Relaxed structures: P-3m1 Ti2O(0001) on P-4m2 CdZnTe2(100) [zincblende (110)]

11 cells of Ti2O(0001) on 3 of CdZnTe2(100), with [5-4-10] along [011]; the film is strained by +3.6% and −1.1% in the plane and −0.8% along its normal. The learned potential PET-MAD placed the film on the substrate, for up to three pairs of terminations. DFT then relaxed up to 6 Å on each side of the interface, with the rest of the substrate held and the rest of the film rigid, and the same atoms of each slab alone.

The interface (15 Cd, 33 O, 30 Te, 66 Ti and 15 Zn atoms), relaxed in r2SCAN+rVV10:
159
Lattice="4.4305 6.3806 0 -8.861 6.3806 0 0 0 50.4" pbc="T T F"
Te -2.219 4.465 7.658
Te 2.211 4.465 7.658
Te -2.219 10.846 7.658
Cd -4.434 5.92 8.377
Cd -0.004 5.92 8.377
Cd -4.434 12.3 8.377
Te -0.003 1.747 10.023
Zn -2.218 3.23 9.964
Zn 2.213 3.23 9.964
Te -4.434 8.128 10.023
Te -0.003 8.128 10.023
Zn -2.218 9.61 9.964
Cd 0 0 12.227
Te -2.215 4.653 12.227
Te 2.215 4.653 12.227
Cd -4.43 6.381 12.227
Cd 0 6.381 12.227
Te -2.215 11.034 12.227
Te 0 1.727 14.443
Zn -2.215 3.19 14.443
Zn 2.215 3.19 14.443
Te -4.431 8.108 14.443
Te 0 8.108 14.443
Zn -2.215 9.571 14.443
Cd 0 0 16.658
Te -2.215 4.653 16.658
Te 2.215 4.653 16.658
Cd -4.43 6.381 16.658
Cd 0 6.381 16.658
Te -2.215 11.034 16.658
Te 0 1.727 18.873
Zn -2.215 3.19 18.873
Zn 2.215 3.19 18.873
Te -4.431 8.108 18.873
Te 0 8.108 18.873
Zn -2.215 9.571 18.873
Cd 0 0 21.088
Te -2.215 4.653 21.088
Te 2.215 4.653 21.088
Cd -4.43 6.381 21.088
Cd 0 6.381 21.088
Te -2.215 11.034 21.088
Te 0.03 1.739 23.295
Zn -2.217 3.153 23.266
Te -4.383 8.142 23.278
Te 0.017 8.059 23.338
Zn -6.611 9.554 23.266
Zn -2.142 9.583 23.313
Cd -4.452 6.318 25.36
Te -2.242 4.587 25.471
Te 2.268 4.66 25.45
Cd 0 6.273 25.522
Cd -8.801 6.397 25.485
Te -2.23 10.978 25.561
Te -0.589 7.842 27.827
Te -0.117 1.463 27.932
Zn -2.81 3.679 27.894
Te -4.66 7.749 27.891
Zn -6.074 10.374 27.924
Zn -5.511 4.404 27.98
Ti -2.408 7.998 29.936
Ti -4.271 3.26 30.023
Ti 0.981 3.829 30.036
Ti 3.402 5.73 29.996
Ti -4.628 6.04 30.036
Ti 0.587 6.685 30.043
Ti -7.244 7.317 29.974
Ti -1.591 2.2 30.077
Ti -1.906 5.048 30.052
Ti -5.08 9.294 30.104
Ti -2.78 10.918 30.128
Ti -0.276 0.89 32.167
Ti -0.721 3.794 32.222
Ti 1.712 5.498 32.215
Ti -1.165 6.697 32.183
Ti -3.987 7.825 32.194
Ti -1.568 9.572 32.206
Ti -3.547 4.89 32.257
Ti -6.353 6.075 32.27
Ti 1.277 8.384 32.266
Ti -6.774 8.99 32.252
Ti -4.37 10.75 32.308
O 0.331 2.415 33.517
O -2.469 3.56 33.528
O 2.736 4.156 33.539
O -5.31 4.711 33.536
O -0.072 5.329 33.514
O -8.122 5.919 33.533
O -2.89 6.475 33.504
O 2.364 7.046 33.515
O -5.703 7.628 33.534
O -0.496 8.206 33.517
O -3.287 9.356 33.524
Ti -1.412 2.214 34.801
Ti -4.236 3.367 34.799
Ti 1 3.96 34.803
Ti -1.817 5.112 34.8
Ti 3.418 5.703 34.806
Ti -4.633 6.271 34.804
Ti 0.593 6.854 34.799
Ti -7.455 7.439 34.81
Ti -2.22 8.009 34.8
Ti -5.039 9.174 34.805
Ti -2.621 10.911 34.811
Ti -0.285 0.92 37.026
Ti -0.688 3.821 37.026
Ti -3.507 4.981 37.026
Ti 1.729 5.561 37.026
Ti -6.327 6.141 37.026
Ti -1.091 6.721 37.026
Ti -3.91 7.881 37.026
Ti 1.326 8.461 37.026
Ti -6.729 9.041 37.026
Ti -1.494 9.621 37.026
Ti -4.313 10.781 37.026
O 0.371 2.456 38.308
O -2.448 3.616 38.308
O 2.788 4.196 38.308
O -5.268 4.776 38.308
O -0.032 5.356 38.308
O -8.087 5.936 38.308
O -2.851 6.516 38.308
O 2.385 7.096 38.308
O -5.67 7.676 38.308
O -0.434 8.257 38.308
O -3.254 9.417 38.308
Ti -1.379 2.266 39.551
Ti -4.199 3.426 39.551
Ti 1.037 4.007 39.551
Ti -1.782 5.167 39.551
Ti 3.454 5.747 39.551
Ti -4.602 6.327 39.551
Ti 0.634 6.907 39.551
Ti -7.421 7.487 39.551
Ti -2.185 8.067 39.551
Ti -5.005 9.227 39.551
Ti -2.588 10.967 39.551
Ti -0.261 0.95 41.896
Ti -0.664 3.85 41.896
Ti -3.483 5.01 41.896
Ti 1.752 5.59 41.896
Ti -6.303 6.17 41.896
Ti -1.067 6.75 41.896
Ti -3.886 7.911 41.896
Ti 1.35 8.491 41.896
Ti -6.706 9.071 41.896
Ti -1.47 9.651 41.896
Ti -4.289 10.811 41.896
O 0.438 2.523 42.764
O -2.382 3.683 42.764
O 2.854 4.263 42.764
O -5.201 4.843 42.764
O 0.035 5.424 42.764
O -8.021 6.004 42.764
O -2.785 6.584 42.764
O 2.451 7.164 42.764
O -5.604 7.744 42.764
O -0.368 8.324 42.764
O -3.187 9.484 42.764

The strained slab of P-3m1 Ti2O(0001) alone (33 O and 66 Ti atoms), relaxed in r2SCAN+rVV10:
99
Lattice="4.4305 6.3806 0 -8.861 6.3806 0 0 0 25.92" pbc="T T F"
Ti -1.424 2.171 6.593
Ti -4.242 3.333 6.593
Ti 0.994 3.912 6.592
Ti -1.825 5.072 6.592
Ti 3.411 5.652 6.592
Ti -4.646 6.232 6.593
Ti 0.591 6.812 6.593
Ti -7.464 7.393 6.592
Ti -2.228 7.972 6.593
Ti -5.047 9.133 6.593
Ti -2.632 10.872 6.592
Ti -0.307 0.869 8.777
Ti -0.71 3.769 8.777
Ti -3.53 4.93 8.777
Ti 1.706 5.51 8.777
Ti -6.349 6.09 8.777
Ti -1.113 6.67 8.777
Ti -3.932 7.83 8.777
Ti 1.303 8.41 8.777
Ti -6.752 8.99 8.777
Ti -1.516 9.57 8.777
Ti -4.335 10.73 8.778
O 0.363 2.412 10.072
O -2.457 3.572 10.072
O 2.779 4.152 10.072
O -5.276 4.732 10.072
O -0.04 5.313 10.072
O -8.095 5.893 10.072
O -2.859 6.473 10.072
O 2.377 7.053 10.072
O -5.679 7.633 10.072
O -0.443 8.213 10.072
O -3.262 9.373 10.072
Ti -1.384 2.216 11.355
Ti -4.203 3.376 11.355
Ti 1.033 3.956 11.355
Ti -1.787 5.116 11.355
Ti 3.449 5.696 11.355
Ti -4.606 6.276 11.355
Ti 0.63 6.856 11.355
Ti -7.426 7.436 11.355
Ti -2.19 8.016 11.355
Ti -5.009 9.177 11.355
Ti -2.592 10.917 11.355
Ti -0.255 0.92 13.576
Ti -0.658 3.82 13.576
Ti -3.478 4.98 13.576
Ti 1.758 5.56 13.576
Ti -6.297 6.14 13.576
Ti -1.061 6.72 13.576
Ti -3.88 7.88 13.576
Ti 1.356 8.46 13.576
Ti -6.7 9.04 13.576
Ti -1.464 9.621 13.576
Ti -4.283 10.781 13.576
O 0.401 2.456 14.859
O -2.418 3.616 14.859
O 2.818 4.196 14.859
O -5.238 4.776 14.859
O -0.002 5.356 14.859
O -8.057 5.936 14.859
O -2.821 6.516 14.859
O 2.415 7.096 14.859
O -5.641 7.676 14.859
O -0.405 8.256 14.859
O -3.224 9.416 14.859
Ti -1.35 2.266 16.101
Ti -4.169 3.426 16.101
Ti 1.067 4.006 16.101
Ti -1.752 5.166 16.101
Ti 3.483 5.746 16.101
Ti -4.572 6.326 16.101
Ti 0.664 6.906 16.101
Ti -7.391 7.486 16.101
Ti -2.155 8.066 16.101
Ti -4.975 9.227 16.101
Ti -2.558 10.967 16.101
Ti -0.231 0.949 18.446
Ti -0.634 3.85 18.446
Ti -3.454 5.01 18.446
Ti 1.782 5.59 18.446
Ti -6.273 6.17 18.446
Ti -1.037 6.75 18.446
Ti -3.857 7.91 18.446
Ti 1.38 8.49 18.446
Ti -6.676 9.07 18.446
Ti -1.44 9.65 18.446
Ti -4.259 10.81 18.446
O 0.467 2.523 19.315
O -2.352 3.683 19.315
O 2.884 4.263 19.315
O -5.171 4.843 19.315
O 0.064 5.423 19.315
O -7.991 6.003 19.315
O -2.755 6.583 19.315
O 2.481 7.163 19.315
O -5.574 7.743 19.315
O -0.338 8.323 19.315
O -3.158 9.483 19.315

The interface (15 Cd, 33 O, 30 Te, 66 Ti and 15 Zn atoms), relaxed in r2SCAN+rVV10:
159
Lattice="4.4305 6.3806 0 -8.861 6.3806 0 0 0 50.4" pbc="T T F"
Te -0.002 1.645 7.541
Te -4.432 8.025 7.541
Te -0.002 8.025 7.541
Zn -2.219 2.778 8.33
Zn -6.649 9.159 8.33
Zn -2.218 9.159 8.33
Cd 0.002 0.088 9.885
Cd -4.429 6.468 9.885
Cd 0.001 6.468 9.885
Te -2.216 4.718 10.055
Te 2.215 4.718 10.055
Te -2.216 11.098 10.055
Te 0 1.727 12.21
Zn -2.215 3.19 12.21
Zn 2.215 3.19 12.21
Te -4.431 8.108 12.21
Te 0 8.108 12.21
Zn -2.215 9.571 12.21
Cd 0 0 14.425
Te -2.215 4.653 14.425
Te 2.215 4.653 14.425
Cd -4.43 6.381 14.425
Cd 0 6.381 14.425
Te -2.215 11.034 14.425
Te 0 1.727 16.64
Zn -2.215 3.19 16.64
Zn 2.215 3.19 16.64
Te -4.431 8.108 16.64
Te 0 8.108 16.64
Zn -2.215 9.571 16.64
Cd 0 0 18.856
Te -2.215 4.653 18.856
Te 2.215 4.653 18.856
Cd -4.43 6.381 18.856
Cd 0 6.381 18.856
Te -2.215 11.034 18.856
Te 0 1.727 21.071
Zn -2.215 3.19 21.071
Zn 2.215 3.19 21.071
Te -4.431 8.108 21.071
Te 0 8.108 21.071
Zn -2.215 9.571 21.071
Cd -4.422 12.71 23.231
Te 2.218 4.634 23.294
Te -2.184 4.675 23.272
Cd -4.398 6.365 23.254
Cd 0.042 6.381 23.274
Te -2.18 11.045 23.283
Te -0.036 1.677 25.425
Zn -2.251 3.168 25.435
Te -4.417 8.156 25.407
Zn 2.167 3.132 25.484
Te -0.012 8.068 25.498
Zn -2.185 9.6 25.5
Cd -0.145 0.305 27.853
Te -2.232 4.327 27.943
Te 1.863 4.286 27.903
Cd -3.783 7.149 27.889
Cd 1.167 7.404 27.958
Te -2.148 10.711 27.965
Ti -4.819 3.898 30.049
Ti 0.013 4.604 29.986
Ti 2.601 6.222 30.141
Ti 0.529 1.698 30.206
Ti -2.187 2.662 30.158
Ti -2.639 5.9 30.179
Ti -5.451 6.81 30.196
Ti -2.99 8.725 30.153
Ti -5.822 9.638 30.169
Ti -3.547 11.574 30.176
Ti -0.347 7.522 30.313
Ti 1.28 3.314 32.304
Ti -1.533 4.436 32.286
Ti 0.885 6.174 32.331
Ti -2.259 10.265 32.285
Ti -1.114 1.498 32.383
Ti -4.326 5.593 32.365
Ti -7.143 6.787 32.351
Ti -1.932 7.348 32.448
Ti -4.709 8.484 32.353
Ti 0.516 9.069 32.394
Ti -5.134 11.371 32.368
O -0.029 0.166 33.648
O -0.449 3.087 33.621
O -3.252 4.238 33.649
O 1.954 4.816 33.638
O -6.086 5.404 33.64
O -0.845 5.956 33.645
O -6.492 8.32 33.638
O -4.053 10.039 33.638
O -3.686 7.137 33.665
O 1.56 7.701 33.658
O -1.25 8.909 33.657
Ti 0.626 1.722 34.92
Ti -2.189 2.88 34.923
Ti -5.014 4.047 34.931
Ti 0.222 4.616 34.921
Ti -2.596 5.78 34.925
Ti 2.638 6.357 34.919
Ti -5.417 6.948 34.926
Ti -0.177 7.519 34.931
Ti -3 8.692 34.926
Ti -5.825 9.844 34.922
Ti -3.401 11.584 34.922
Ti -1.064 1.589 37.146
Ti 1.353 3.329 37.146
Ti -1.467 4.489 37.146
Ti -4.286 5.649 37.146
Ti 0.95 6.229 37.146
Ti -7.105 6.81 37.146
Ti -1.869 7.39 37.146
Ti -4.689 8.55 37.146
Ti 0.547 9.13 37.146
Ti -2.272 10.29 37.146
Ti -5.091 11.45 37.146
O -0.005 0.225 38.429
O -0.407 3.125 38.429
O -3.227 4.285 38.429
O 2.009 4.865 38.429
O -6.046 5.445 38.429
O -0.81 6.025 38.429
O -3.63 7.185 38.429
O 1.606 7.765 38.429
O -6.449 8.345 38.429
O -1.213 8.925 38.429
O -4.032 10.085 38.429
Ti 0.661 1.775 39.671
Ti -2.158 2.935 39.671
Ti -4.978 4.095 39.671
Ti 0.259 4.675 39.671
Ti -2.561 5.835 39.671
Ti 2.675 6.416 39.671
Ti -5.38 6.996 39.671
Ti -0.144 7.576 39.671
Ti -2.964 8.736 39.671
Ti -5.783 9.896 39.671
Ti -3.366 11.636 39.671
Ti -1.04 1.619 42.016
Ti -3.859 2.779 42.016
Ti 1.377 3.359 42.016
Ti -1.443 4.519 42.016
Ti -4.262 5.679 42.016
Ti 0.974 6.259 42.016
Ti -7.082 6.839 42.016
Ti -1.845 7.419 42.016
Ti -4.665 8.579 42.016
Ti -2.248 10.32 42.016
Ti -5.068 11.48 42.016
O 0.062 0.292 42.885
O -0.341 3.192 42.885
O -3.16 4.352 42.885
O 2.076 4.932 42.885
O -5.98 5.512 42.885
O -0.744 6.092 42.885
O -3.563 7.253 42.885
O 1.673 7.833 42.885
O -6.383 8.413 42.885
O -1.147 8.993 42.885
O -3.966 10.153 42.885
